Relaxed surfaces of TaS2Br2 (P-1)

Miller indices refer to the conventional cell with roughly a = 6.5 Å, b = 6.5 Å, c = 7.2 Å, alpha = 89.5°, beta = 67.5°, gamma = 120.1°. A slab's termination, or an adsorbate's site, needn't be the most stable one. Unless it was free, the lattice is the bulk crystal's, which may come from another functional.

A (001) slab (8 Br, 8 S and 4 Ta atoms), relaxed in r2SCAN+rVV10:
20
Lattice="6.4749 0 0 -3.2366 5.6138 0 0 0 25.3055" pbc="T T F"
S 3.135 5.431 7.302
Br 3.002 0.609 7.795
Br -0.966 2.902 7.799
S 2.319 4.011 8.489
Ta 5.257 0.693 9.347
Ta -2.018 4.904 9.343
S 0.919 1.584 10.209
Br 4.202 2.695 10.892
Br 0.234 4.979 10.889
S 0.104 0.158 11.39
S 2.591 1.418 13.915
Br -0.776 2.211 14.416
Br 1.731 4.495 14.414
S -1.461 5.605 15.096
Ta 3.913 0.883 15.959
Ta 1.477 2.286 15.963
S 3.615 3.179 16.816
Br -0.307 0.967 17.511
Br 0.425 4.288 17.507
S 2.798 1.759 18.003

A (10-1) slab (16 Br, 16 S and 8 Ta atoms), relaxed in r2SCAN+rVV10:
40
Lattice="6.48 0 0 -3.2148 10.7969 0 0 0 27.9795" pbc="T T F"
S 3.261 5.587 7.235
Br 0.117 4.923 7.296
Br 5.232 1.766 7.597
Ta 4.422 3.914 8.628
S 2.229 2.715 8.656
S 4.045 6.346 8.958
Br 0.917 7.655 9.215
Ta 1.943 5.085 9.289
S 3.015 3.168 10.477
Br -0.325 4.105 10.57
Br 3.461 9.549 10.612
S 0.076 10.459 10.684
Br 2.284 6.023 11.802
Ta 1.204 8.54 11.78
S -0.935 7.316 11.943
S 4.126 0.098 12.476
Br 0.91 1.38 12.743
Ta -1.224 9.667 12.654
S -0.099 7.734 13.739
Br 2.992 8.676 13.832
Br 3.493 3.208 14.148
S 0.104 4.15 14.24
Br -0.906 10.504 15.237
Ta 1.229 2.217 15.325
S 5.574 0.989 15.504
S 0.939 4.568 16.036
Ta 5.28 3.344 16.2
Br 4.2 5.861 16.178
S -0.071 1.425 17.296
Br 3.023 2.335 17.367
Br 0.33 7.779 17.41
S 3.47 8.716 17.503
Ta -1.938 6.799 18.691
Br -0.912 4.229 18.764
S 2.439 5.538 19.021
S -2.224 9.169 19.324
Ta 2.062 7.97 19.351
Br 1.253 10.118 20.383
S 3.224 6.297 20.745
Br -0.113 6.961 20.684

A (001) slab (12 Br, 12 S and 6 Ta atoms), relaxed in r2SCAN+rVV10 with the first 10 atoms held:
30
Lattice="6.4749 0 0 -3.2366 5.6138 0 0 0 31.6567" pbc="T T F"
S 2.594 1.433 13.801
Br -0.773 2.216 14.315
Br 1.736 4.486 14.315
S -1.451 5.609 14.954
Ta 3.913 0.879 15.821
Ta 1.477 2.273 15.836
S 3.604 3.157 16.703
Br -0.312 0.936 17.342
Br 0.417 4.28 17.342
S 2.796 1.719 17.856
S 3.131 5.428 7.207
Br 2.999 0.606 7.699
Br -0.97 2.899 7.702
S 2.315 4.007 8.394
Ta -2.022 4.901 9.247
Ta 5.253 0.69 9.251
S 0.915 1.581 10.113
Br 4.199 2.691 10.795
Br 0.23 4.976 10.794
S 0.1 0.155 11.294
S -1.184 2.997 20.363
Br 1.191 0.461 20.862
Br 1.924 3.79 20.863
S 4.475 1.571 21.543
Ta 0.137 2.462 22.406
Ta 4.176 3.865 22.41
S -0.161 4.758 23.263
Br -0.115 0.254 23.954
Br 2.391 2.547 23.958
S -0.977 3.338 24.45
